Relaxed point defects in SnO2 (Pbcn)

Each is one defect in a periodic cell, named by the atoms that it adds and removes. Nearby atoms may have rearranged, and its site needn't be the most stable one. Unless it was free, the lattice is the bulk crystal's, which may come from another functional.

O in place of one Sn atom (O97Sn47, charge -1, atomic moments summing to 0.9 μB), loosely relaxed in r2SCAN:
144
Lattice="9.4426 -5.7577 0 -9.4426 -5.7577 0 0 0 -15.9014" pbc="T T T"
O -3.703 -7.916 -15.454
O -8.033 -5.053 -15.457
O 6.018 -5.066 -15.457
O -3.349 -4.994 -15.468
O 5.715 -7.89 -15.413
O 1.349 -5.077 -15.409
O 1.003 -2.191 -15.446
O 0.719 -7.875 -15.221
Sn -7.124 -6.576 -14.576
Sn -2.389 -6.572 -14.632
Sn -4.705 -3.731 -14.556
Sn 0.002 -3.743 -14.569
Sn 4.743 -3.733 -14.578
Sn 2.375 -6.589 -14.474
Sn 7.098 -6.578 -14.538
O -0.01 -8.787 -14.417
O 3.371 -8.199 -13.696
O -1.139 -8.077 -13.746
O -5.64 -5.376 -13.718
O -1.01 -5.335 -13.716
O 3.72 -5.298 -13.675
O -1.364 -2.48 -13.713
O 3.384 -2.439 -13.728
O 8.27 -5.314 -13.593
O -3.334 -6.937 -12.84
O 5.95 -6.939 -12.795
O -3.607 -4.037 -12.808
O 1.086 -4.03 -12.812
O 5.806 -3.983 -12.807
O 1.282 -1.176 -12.815
O 1.285 -9.909 -12.709
O 1.312 -6.88 -12.745
Sn -0.018 -11.325 -12.031
Sn 2.375 -2.709 -11.953
Sn -2.324 -8.509 -11.915
Sn 2.387 -8.488 -11.894
Sn -4.673 -5.61 -11.936
Sn -0.004 -5.578 -11.926
Sn 4.745 -5.592 -11.914
Sn -2.352 -2.697 -11.927
O -1.025 -9.744 -11.053
O -5.978 -6.899 -11.064
O -1.268 -6.91 -11.058
O 3.658 -4.017 -11.056
O 3.453 -6.893 -11.031
O -5.731 -4.02 -11.045
O -1.069 -4.015 -11.047
O -1.273 -1.14 -11.042
O -3.356 -8.228 -10.152
O -8.453 -5.375 -10.16
O 1.379 -8.235 -10.11
O -3.682 -5.366 -10.147
O 1.007 -5.356 -10.136
O 5.752 -5.331 -10.141
O -3.353 -2.476 -10.129
O 1.384 -2.49 -10.148
Sn 0.017 -9.542 -9.287
Sn -2.325 -6.653 -9.284
Sn -7.073 -6.632 -9.312
Sn 2.383 -6.64 -9.28
Sn 7.117 -6.642 -9.298
Sn -4.712 -3.77 -9.283
Sn 0 -3.759 -9.291
Sn 4.707 -3.751 -9.294
O -5.708 -7.911 -8.428
O -0.97 -7.934 -8.422
O 3.741 -7.928 -8.412
O -6.091 -5.042 -8.425
O -1.363 -5.045 -8.419
O 3.355 -5.039 -8.416
O 8.075 -5.041 -8.424
O -0.975 -2.168 -8.419
O 0.994 -9.367 -7.474
O -8.061 -6.481 -7.491
O -3.343 -6.486 -7.491
O 1.38 -6.488 -7.476
O 6.098 -6.49 -7.497
O -3.73 -3.611 -7.477
O 0.995 -3.607 -7.485
O 5.707 -3.6 -7.494
Sn -4.717 -7.761 -6.623
Sn 0.015 -7.771 -6.611
Sn 4.733 -7.765 -6.615
Sn -7.089 -4.884 -6.614
Sn -2.368 -4.891 -6.616
Sn 2.349 -4.886 -6.613
Sn 7.065 -4.891 -6.63
Sn 0.021 -2.005 -6.622
O -1.367 -9.059 -5.776
O -5.73 -6.171 -5.764
O -0.999 -6.178 -5.767
O 3.707 -6.182 -5.758
O 8.435 -6.179 -5.773
O -1.353 -3.296 -5.772
O 3.363 -3.299 -5.758
O 3.371 -9.057 -5.745
O 1.284 -10.384 -4.852
O -3.654 -7.498 -4.875
O 5.793 -7.501 -4.859
O -3.438 -4.626 -4.858
O 1.276 -4.634 -4.855
O 5.979 -4.637 -4.884
O 1.074 -1.754 -4.864
O 1.074 -7.518 -4.843
Sn -2.396 -8.827 -3.999
Sn -4.731 -5.926 -3.974
Sn -0.001 -5.941 -3.972
Sn 4.71 -5.936 -3.969
Sn 2.347 -3.061 -3.969
Sn -2.359 -3.043 -3.99
Sn -0.007 -0.177 -3.982
Sn 2.359 -8.82 -3.95
O -1.119 -7.504 -3.155
O -1.318 -10.4 -3.141
O -5.8 -7.517 -3.127
O 3.647 -7.511 -3.087
O 3.391 -4.663 -3.097
O -6.026 -4.638 -3.079
O -1.287 -4.622 -3.126
O -1.074 -1.755 -3.111
O -3.455 -9.094 -2.265
O 1.356 -9.033 -2.155
O -8.427 -6.192 -2.225
O -3.7 -6.184 -2.215
O 0.957 -6.218 -2.16
O 5.704 -6.173 -2.188
O -3.377 -3.284 -2.214
O 1.334 -3.315 -2.191
Sn -4.741 -7.781 -1.358
Sn -0.13 -7.842 -1.381
Sn -2.352 -4.857 -1.371
Sn 4.712 -7.753 -1.309
Sn -7.085 -4.893 -1.285
Sn 2.336 -4.908 -1.321
Sn 7.077 -4.878 -1.329
Sn -0.015 -1.98 -1.324
O -1.167 -9.275 -0.565
O -6.05 -6.517 -0.487
O 8.031 -6.499 -0.489
O -1.37 -6.437 -0.498
O -5.685 -3.594 -0.462
O -0.982 -3.603 -0.486
O 3.727 -3.635 -0.477
O 3.244 -6.555 -0.439

Sn in place of one O atom (O95Sn49, charge +2), loosely relaxed in r2SCAN:
144
Lattice="9.4426 -5.7577 0 -9.4426 -5.7577 0 0 0 -15.9014" pbc="T T T"
O -3.733 -7.928 -15.428
O 0.989 -7.905 -15.418
O 5.716 -7.917 -15.444
O -8.069 -5.031 -15.448
O -3.355 -5.042 -15.435
O 1.37 -5.035 -15.434
O 6.069 -5.044 -15.406
O 1.002 -2.167 -15.427
Sn 0.018 -9.514 -14.575
Sn -7.092 -6.63 -14.586
Sn -2.37 -6.642 -14.589
Sn 2.351 -6.63 -14.569
Sn 7.075 -6.644 -14.579
Sn -4.712 -3.751 -14.589
Sn 0.018 -3.76 -14.567
Sn 4.71 -3.758 -14.564
O -1.346 -8.217 -13.722
O 3.378 -8.213 -13.722
O -5.743 -5.333 -13.737
O -1.018 -5.345 -13.728
O 3.696 -5.339 -13.696
O 8.437 -5.347 -13.73
O -1.336 -2.459 -13.718
O 3.373 -2.454 -13.714
O 1.061 -9.766 -12.792
O -3.427 -6.878 -12.821
O 1.302 -6.895 -12.786
O 6.02 -6.888 -12.81
O -3.645 -4.016 -12.832
O 1.061 -4.026 -12.805
O 5.771 -4.008 -12.809
O 1.301 -1.146 -12.818
Sn 0.008 -11.38 -11.97
Sn -2.389 -8.458 -11.978
Sn 2.377 -8.474 -11.951
Sn -4.735 -5.593 -11.979
Sn -0.025 -5.604 -11.964
Sn -2.362 -2.719 -11.963
Sn 4.735 -5.592 -11.94
Sn 2.359 -2.731 -11.949
O -1.147 -9.817 -11.124
O -5.995 -6.907 -11.074
O -1.246 -6.95 -11.051
O -5.76 -3.994 -11.106
O -1.115 -4.043 -11.068
O -1.263 -1.159 -11.066
O 3.464 -6.905 -11.036
O 3.628 -4.041 -11.046
O -3.355 -8.222 -10.168
O -8.462 -5.315 -10.16
O -3.687 -5.349 -10.209
O 0.975 -5.331 -10.18
O 1.35 -2.472 -10.17
O -3.388 -2.411 -10.182
O 1.404 -8.237 -10.101
O 5.741 -5.326 -10.149
Sn -0.136 -9.458 -9.446
Sn 2.378 -6.515 -9.363
Sn -4.644 -3.759 -9.374
Sn -7.057 -6.635 -9.336
Sn -2.359 -6.619 -9.331
Sn 7.122 -6.6 -9.336
Sn -0.037 -3.752 -9.333
Sn 4.712 -3.725 -9.317
O -6.122 -4.938 -8.586
O -1.101 -2.226 -8.451
O 3.622 -7.983 -8.367
O -5.663 -7.877 -8.411
O -1.008 -7.915 -8.434
O -1.391 -5.045 -8.433
O 3.375 -5.014 -8.421
O 8.149 -5.031 -8.402
O 1.283 -1.006 -7.625
Sn 2.181 -9.287 -7.49
O -3.337 -6.484 -7.506
O 1.425 -6.483 -7.502
O 6.132 -6.454 -7.522
O 0.904 -3.697 -7.488
O -3.755 -3.562 -7.513
O 5.761 -3.625 -7.523
Sn -0.119 -2.111 -6.667
Sn -4.599 -7.83 -6.603
Sn 4.841 -7.684 -6.573
Sn -0.082 -7.629 -6.615
Sn -2.425 -4.869 -6.641
Sn 2.359 -4.856 -6.611
Sn 7.102 -4.875 -6.611
Sn -7.399 -5.714 -6.044
O -1.308 -9.048 -5.772
O 3.34 -8.829 -5.785
O 8.482 -6.176 -5.767
O 3.792 -6.079 -5.777
O 3.369 -3.26 -5.771
O -5.556 -6.28 -5.692
O -1.034 -6.094 -5.742
O -1.405 -3.308 -5.733
O 1.078 -7.42 -4.874
O -3.479 -4.575 -4.877
O 6.043 -4.587 -4.863
O 1.263 -4.54 -4.858
O 1.186 -1.584 -4.945
O -3.544 -7.485 -4.843
O 5.873 -7.429 -4.833
O 1.112 -10.295 -4.594
Sn 2.348 -8.742 -3.955
Sn 4.746 -5.876 -3.957
Sn 2.397 -3.033 -3.958
Sn -2.328 -8.788 -3.943
Sn -4.63 -5.926 -3.912
Sn 0.009 -5.878 -3.95
Sn -2.396 -3.059 -3.942
Sn -0.139 -0.159 -3.862
O -6.022 -4.631 -3.163
O -5.766 -7.488 -3.099
O -1.033 -7.493 -3.098
O 3.679 -7.476 -3.119
O -1.32 -4.625 -3.095
O 3.438 -4.605 -3.095
O -1.033 -1.812 -3.112
O -1.358 -10.363 -3.032
O -3.392 -9.028 -2.187
O 1.391 -8.995 -2.153
O -8.447 -6.177 -2.175
O -3.682 -6.171 -2.151
O 5.74 -6.155 -2.184
O 1.02 -6.146 -2.191
O -3.388 -3.292 -2.182
O 1.35 -3.272 -2.212
Sn -7.068 -4.865 -1.354
Sn -4.737 -7.751 -1.311
Sn 0.001 -7.734 -1.316
Sn 4.704 -7.734 -1.33
Sn -2.341 -4.856 -1.305
Sn 2.37 -4.862 -1.327
Sn 7.049 -4.836 -1.276
Sn -0.001 -1.992 -1.3
O -0.996 -9.33 -0.46
O -6.097 -6.465 -0.486
O -1.359 -6.457 -0.469
O 3.349 -6.461 -0.469
O 8.058 -6.464 -0.483
O -5.701 -3.594 -0.491
O -0.983 -3.584 -0.463
O 3.721 -3.588 -0.463

Sn in place of one O atom (O95Sn49, charge +4), loosely relaxed in r2SCAN:
144
Lattice="9.4426 -5.7577 0 -9.4426 -5.7577 0 0 0 -15.9014" pbc="T T T"
O 1.016 -7.901 -15.467
O 6.068 -5.026 -15.451
O -3.731 -7.901 -15.444
O 5.678 -7.914 -15.442
O -8.057 -5.033 -15.429
O -3.352 -5.027 -15.429
O 1.379 -5.004 -15.449
O 0.988 -2.135 -15.427
Sn 0.036 -9.492 -14.624
Sn -7.078 -6.641 -14.585
Sn -2.349 -6.632 -14.617
Sn 2.359 -6.606 -14.62
Sn 7.033 -6.64 -14.628
Sn -4.738 -3.759 -14.603
Sn 0.021 -3.737 -14.579
Sn 4.729 -3.732 -14.591
O 8.375 -5.296 -13.79
O -1.3 -8.197 -13.734
O 3.369 -8.196 -13.722
O -5.741 -5.334 -13.707
O -1.022 -5.309 -13.727
O 3.696 -5.31 -13.721
O -1.332 -2.409 -13.716
O 3.384 -2.438 -13.673
O 1.042 -9.778 -12.795
O -3.374 -6.886 -12.825
O 1.283 -6.867 -12.847
O 6.048 -6.839 -12.802
O -3.728 -3.951 -12.79
O 1.054 -3.966 -12.76
O 5.797 -3.992 -12.809
O 1.3 -1.112 -12.751
Sn -0.122 -11.374 -12.077
Sn -2.312 -8.469 -11.992
Sn 2.325 -8.415 -11.991
Sn -4.654 -5.607 -11.993
Sn -0.009 -5.592 -11.976
Sn 4.71 -5.572 -11.975
Sn -2.377 -2.688 -11.988
Sn 2.384 -2.706 -11.894
O 3.421 -6.878 -11.069
O -6.028 -6.821 -11.053
O -1.166 -4.056 -11.113
O -1.05 -9.835 -11.045
O -1.238 -6.927 -11.046
O -5.942 -4.09 -11.009
O 3.69 -3.987 -11.009
O -1.202 -1.179 -11.011
O -3.257 -8.25 -10.184
O 5.743 -5.401 -10.174
O -3.737 -5.319 -10.171
O -3.345 -2.455 -10.18
O 1.371 -8.267 -10.14
Sn -7.262 -5.524 -10.058
O 0.948 -5.343 -10.149
O 1.39 -2.548 -9.992
Sn -0.208 -3.791 -9.37
Sn -0.139 -9.383 -9.276
Sn -2.368 -6.602 -9.325
Sn 2.363 -6.589 -9.327
Sn 7.102 -6.642 -9.288
Sn 4.902 -3.791 -9.326
Sn -4.68 -3.694 -9.286
O -5.332 -7.773 -8.527
O 3.797 -7.797 -8.453
O -6.13 -4.948 -8.472
O -1.018 -7.846 -8.374
O -1.431 -5.029 -8.416
O 8.101 -5.05 -8.432
O 3.174 -4.729 -8.423
O -1.018 -2.172 -8.403
Sn 2.313 -2.556 -8.175
O 0.944 -9.412 -7.511
O -3.295 -6.46 -7.487
O 1.387 -6.531 -7.521
O 6.118 -6.468 -7.487
O -3.719 -3.594 -7.492
O 5.78 -3.623 -7.49
O 1.396 -0.87 -7.511
O 0.85 -3.673 -7.446
Sn -4.517 -7.759 -6.561
Sn 0.015 -7.785 -6.57
Sn 4.769 -7.774 -6.597
Sn -7.082 -4.912 -6.632
Sn -2.383 -4.89 -6.574
Sn 7.077 -4.884 -6.582
Sn 2.292 -5.074 -6.48
Sn -0.171 -1.969 -6.538
O 3.188 -3.157 -6.076
O 3.355 -9.041 -5.807
O -5.684 -6.186 -5.816
O 3.784 -6.157 -5.767
O -0.961 -6.139 -5.773
O -1.362 -9.038 -5.747
O 8.413 -6.119 -5.715
O -1.396 -3.304 -5.722
O 1.285 -10.363 -4.895
O 5.831 -7.457 -4.861
O 1.135 -7.423 -4.886
O -3.464 -4.58 -4.855
O 5.952 -4.541 -4.877
O 1.05 -1.704 -4.891
O -3.585 -7.448 -4.819
O 1.259 -4.572 -4.841
Sn 2.372 -8.783 -3.994
Sn -4.729 -5.881 -3.972
Sn -0.023 -5.899 -3.951
Sn 2.332 -2.984 -3.997
Sn -2.347 -8.796 -3.942
Sn 4.759 -5.897 -3.948
Sn -2.386 -3.02 -3.928
Sn 0.022 -0.126 -3.936
O -5.78 -7.488 -3.161
O 3.422 -4.573 -3.181
O -1.305 -10.376 -3.104
O -1.046 -7.495 -3.119
O 3.662 -7.478 -3.131
O -6.025 -4.601 -3.12
O -1.309 -4.601 -3.097
O -1.059 -1.725 -3.113
O -3.38 -9.038 -2.195
O 1.34 -9.045 -2.232
O -8.415 -6.165 -2.189
O -3.716 -6.151 -2.204
O 5.742 -6.158 -2.188
O 1.025 -6.145 -2.211
O -3.395 -3.28 -2.178
O 1.343 -3.26 -2.22
Sn -4.732 -7.73 -1.352
Sn 0.009 -7.734 -1.356
Sn 2.372 -4.831 -1.368
Sn 4.689 -7.734 -1.348
Sn -7.074 -4.856 -1.343
Sn -2.357 -4.856 -1.328
Sn 7.09 -4.85 -1.327
Sn -0.019 -1.985 -1.336
O -0.982 -9.324 -0.491
O -6.085 -6.451 -0.482
O -1.357 -6.454 -0.495
O 8.069 -6.453 -0.484
O 3.355 -6.427 -0.503
O -5.739 -3.566 -0.481
O -0.998 -3.568 -0.463
O 3.719 -3.556 -0.485

Sn in place of one O atom (O95Sn49, charge +6), loosely relaxed in r2SCAN:
144
Lattice="9.4426 -5.7577 0 -9.4426 -5.7577 0 0 0 -15.9014" pbc="T T T"
O 5.701 -7.952 -15.446
O -3.749 -7.938 -15.408
O 0.987 -7.931 -15.416
O -3.361 -5.058 -15.412
O 1.374 -5.057 -15.414
O 6.067 -5.066 -15.404
O -8.072 -5.048 -15.448
O 1.007 -2.182 -15.439
Sn 0.007 -9.54 -14.586
Sn -7.091 -6.658 -14.595
Sn -2.368 -6.663 -14.605
Sn 2.341 -6.658 -14.559
Sn 7.072 -6.683 -14.611
Sn -4.724 -3.788 -14.598
Sn 0.025 -3.777 -14.574
Sn 4.692 -3.787 -14.582
O 8.433 -5.378 -13.758
O 3.372 -8.252 -13.728
O -1.343 -8.227 -13.72
O -1.032 -5.36 -13.724
O 3.684 -5.366 -13.682
O -5.78 -5.339 -13.698
O -1.327 -2.482 -13.722
O 3.378 -2.477 -13.685
O 6.055 -6.905 -12.812
O -3.389 -6.848 -12.785
O 1.035 -4.057 -12.773
O -3.728 -4.008 -12.765
O 5.7 -3.975 -12.78
O 1.316 -1.184 -12.81
O 1.018 -9.783 -12.741
O 1.314 -6.946 -12.704
Sn -0.015 -11.454 -12.017
Sn 2.406 -8.563 -11.984
Sn -2.409 -8.46 -12.009
Sn -4.758 -5.634 -11.964
Sn -0.061 -5.641 -11.976
Sn 4.78 -5.615 -11.976
Sn -2.347 -2.755 -11.988
Sn 2.347 -2.772 -11.942
O -1.253 -9.914 -11.201
O 3.503 -7.007 -11.105
O -1.247 -1.213 -11.05
O -1.18 -7.056 -10.978
O -6.002 -6.952 -11.022
O -5.846 -4.089 -10.956
O -1.159 -4.114 -11.038
O 3.522 -4.181 -10.948
O -8.514 -5.318 -10.172
O -3.332 -2.447 -10.185
O -3.307 -8.245 -10.14
O -3.759 -5.426 -10.121
O 0.894 -5.372 -10.135
O 5.668 -5.364 -10.111
O 1.342 -2.491 -10.133
O 1.477 -8.37 -9.755
Sn -0.287 -9.507 -9.559
Sn 2.534 -6.25 -9.564
Sn -4.579 -3.757 -9.382
Sn -7.126 -6.615 -9.334
Sn -2.325 -6.635 -9.305
Sn 7.121 -6.609 -9.342
Sn -0.081 -3.734 -9.322
Sn 4.711 -3.671 -9.313
O 3.863 -7.764 -8.503
O -0.927 -8.006 -8.354
O -5.675 -7.796 -8.384
O -1.372 -5.066 -8.385
O 8.131 -5.03 -8.399
O -1.052 -2.188 -8.417
O 3.343 -4.945 -8.328
O -6.405 -4.799 -8.265
Sn 2.273 -8.719 -7.845
O 1.24 -0.776 -7.565
O 1.467 -6.824 -7.51
O -3.226 -6.552 -7.454
O 6.162 -6.469 -7.512
O 0.93 -3.695 -7.473
O -3.812 -3.599 -7.504
O 5.75 -3.635 -7.532
Sn -4.569 -7.849 -6.576
Sn 4.899 -7.689 -6.556
Sn 7.083 -4.891 -6.594
Sn -2.45 -4.837 -6.611
Sn -0.084 -2.083 -6.621
Sn -0.29 -7.541 -6.493
Sn 2.361 -4.847 -6.538
Sn -7.231 -5.626 -6.11
O 3.137 -8.989 -6.014
O -5.446 -6.175 -5.777
O 3.722 -6.179 -5.771
O 8.456 -6.177 -5.759
O -1.344 -9.054 -5.748
O -1.06 -5.971 -5.654
O -1.436 -3.259 -5.747
O 3.383 -3.247 -5.748
O 1.264 -1.519 -4.987
O 1.097 -10.254 -4.941
O 1.025 -7.406 -4.91
O 5.996 -4.577 -4.874
O -3.511 -4.515 -4.872
O -3.541 -7.465 -4.832
O 5.843 -7.433 -4.821
O 1.257 -4.526 -4.842
Sn 2.29 -8.727 -3.993
Sn -2.365 -8.793 -3.896
Sn -4.606 -5.898 -3.888
Sn 4.724 -5.876 -3.939
Sn 0.013 -5.839 -3.868
Sn -2.383 -3.036 -3.916
Sn 2.407 -3.001 -3.928
Sn -0.102 -0.138 -3.914
O -6.125 -4.66 -3.289
O 3.655 -7.509 -3.166
O -1.342 -10.368 -3.066
O -5.739 -7.466 -3.111
O -1.037 -7.489 -3.107
O -1.334 -4.605 -3.072
O 3.417 -4.609 -3.1
O -0.996 -1.798 -3.149
O -3.406 -9.052 -2.167
O 1.319 -9.052 -2.234
O -8.427 -6.174 -2.236
O 1.046 -6.181 -2.171
O 5.731 -6.178 -2.194
O -3.414 -3.3 -2.189
O 1.342 -3.287 -2.216
O -3.683 -6.159 -2.133
Sn -7.084 -4.869 -1.368
Sn -0.017 -7.754 -1.311
Sn -4.736 -7.745 -1.298
Sn 4.685 -7.746 -1.333
Sn 2.373 -4.868 -1.308
Sn 7.052 -4.86 -1.282
Sn -2.35 -4.838 -1.28
Sn 0.005 -1.99 -1.316
O -1.005 -9.346 -0.467
O -6.103 -6.461 -0.493
O -1.361 -6.457 -0.475
O 3.345 -6.475 -0.463
O 8.059 -6.48 -0.505
O -5.716 -3.615 -0.519
O -0.981 -3.578 -0.46
O 3.706 -3.581 -0.465

Sn in place of one O atom (O95Sn49, charge +3, atomic moments summing to 0.8 μB), loosely relaxed in r2SCAN:
144
Lattice="9.4426 -5.7577 0 -9.4426 -5.7577 0 0 0 -15.9014" pbc="T T T"
O -8.07 -5.035 -15.45
O -3.735 -7.927 -15.427
O 0.994 -7.913 -15.424
O 5.713 -7.922 -15.443
O -3.354 -5.041 -15.43
O 1.37 -5.04 -15.429
O 6.069 -5.047 -15.409
O 1.005 -2.168 -15.431
Sn 0.018 -9.517 -14.576
Sn -7.089 -6.633 -14.588
Sn -2.369 -6.644 -14.593
Sn 2.349 -6.638 -14.563
Sn 7.073 -6.648 -14.583
Sn -4.716 -3.755 -14.589
Sn 0.019 -3.761 -14.567
Sn 4.708 -3.761 -14.567
O -1.346 -8.218 -13.724
O 3.374 -8.222 -13.714
O 8.437 -5.352 -13.737
O -5.746 -5.335 -13.732
O -1.02 -5.345 -13.728
O 3.694 -5.343 -13.696
O -1.337 -2.461 -13.719
O 3.374 -2.456 -13.71
O 1.056 -9.771 -12.784
O -3.419 -6.872 -12.815
O 1.3 -6.905 -12.771
O 6.023 -6.888 -12.809
O -3.662 -4.011 -12.817
O 1.056 -4.025 -12.798
O 5.762 -4.003 -12.806
O 1.305 -1.15 -12.816
Sn 0.004 -11.393 -11.981
Sn -2.393 -8.456 -11.985
Sn -4.735 -5.597 -11.977
Sn -0.031 -5.605 -11.968
Sn -2.362 -2.721 -11.967
Sn 2.375 -8.49 -11.944
Sn 4.736 -5.593 -11.946
Sn 2.358 -2.732 -11.948
O -1.164 -9.832 -11.142
O -5.991 -6.911 -11.063
O -1.123 -4.05 -11.061
O -5.78 -4.02 -11.068
O -1.264 -1.165 -11.061
O -1.233 -6.964 -11.037
O 3.464 -6.916 -11.041
O 3.615 -4.05 -11.036
O -3.342 -8.226 -10.158
O -3.697 -5.367 -10.19
O -8.465 -5.314 -10.16
O 0.965 -5.328 -10.176
O 1.351 -2.463 -10.158
O -3.383 -2.421 -10.177
O 5.723 -5.332 -10.142
O 1.428 -8.266 -10.041
Sn -0.166 -9.474 -9.473
Sn 2.388 -6.485 -9.385
Sn -4.634 -3.77 -9.368
Sn -7.058 -6.623 -9.338
Sn -2.345 -6.623 -9.326
Sn 7.112 -6.602 -9.338
Sn -0.041 -3.744 -9.334
Sn 4.706 -3.713 -9.321
O -6.141 -4.926 -8.507
O 3.656 -7.953 -8.384
O -5.673 -7.863 -8.403
O -0.978 -7.932 -8.418
O -1.378 -5.049 -8.422
O 3.363 -5.003 -8.41
O 8.139 -5.03 -8.404
O -1.081 -2.207 -8.446
Sn 2.187 -9.17 -7.577
O 1.269 -0.906 -7.605
O -3.309 -6.5 -7.498
O 1.442 -6.541 -7.496
O 6.132 -6.46 -7.518
O 0.924 -3.672 -7.49
O -3.75 -3.563 -7.513
O 5.755 -3.627 -7.529
Sn -0.111 -2.099 -6.661
Sn -4.594 -7.833 -6.605
Sn 4.848 -7.695 -6.564
Sn -0.124 -7.604 -6.587
Sn -2.425 -4.862 -6.637
Sn 2.357 -4.862 -6.603
Sn 7.093 -4.877 -6.612
Sn -7.367 -5.723 -6.022
O -1.315 -9.044 -5.773
O 3.319 -8.894 -5.827
O 8.474 -6.176 -5.763
O 3.772 -6.11 -5.769
O 3.372 -3.257 -5.77
O -5.524 -6.233 -5.728
O -1.04 -6.069 -5.72
O -1.401 -3.299 -5.735
O 1.204 -1.576 -4.951
O 1.071 -7.427 -4.885
O -3.478 -4.565 -4.876
O 6.035 -4.583 -4.868
O 1.267 -4.542 -4.859
O -3.552 -7.479 -4.848
O 5.868 -7.434 -4.831
O 1.112 -10.29 -4.688
Sn 2.351 -8.737 -3.965
Sn 4.746 -5.876 -3.953
Sn 2.407 -3.038 -3.952
Sn -2.339 -8.785 -3.936
Sn -4.621 -5.919 -3.906
Sn 0.013 -5.871 -3.932
Sn -2.39 -3.057 -3.937
Sn -0.136 -0.155 -3.87
O -6.049 -4.644 -3.194
O -5.757 -7.484 -3.11
O -1.034 -7.49 -3.104
O 3.681 -7.483 -3.128
O -1.318 -4.621 -3.09
O 3.438 -4.611 -3.094
O -1.024 -1.81 -3.121
O -1.35 -10.357 -3.044
O -3.393 -9.031 -2.187
O 1.37 -9.015 -2.186
O -8.443 -6.173 -2.193
O 1.03 -6.155 -2.19
O 5.744 -6.159 -2.188
O -3.391 -3.294 -2.184
O 1.352 -3.273 -2.214
O -3.681 -6.167 -2.148
Sn -7.07 -4.864 -1.357
Sn -4.737 -7.749 -1.311
Sn -0.001 -7.739 -1.318
Sn 4.705 -7.733 -1.329
Sn -2.34 -4.852 -1.299
Sn 2.372 -4.863 -1.319
Sn 7.052 -4.838 -1.278
Sn 0.003 -1.989 -1.303
O -0.994 -9.333 -0.464
O -6.101 -6.465 -0.493
O -1.357 -6.457 -0.472
O 3.349 -6.464 -0.467
O 8.058 -6.466 -0.489
O -5.703 -3.596 -0.5
O -0.979 -3.581 -0.464
O 3.721 -3.586 -0.465
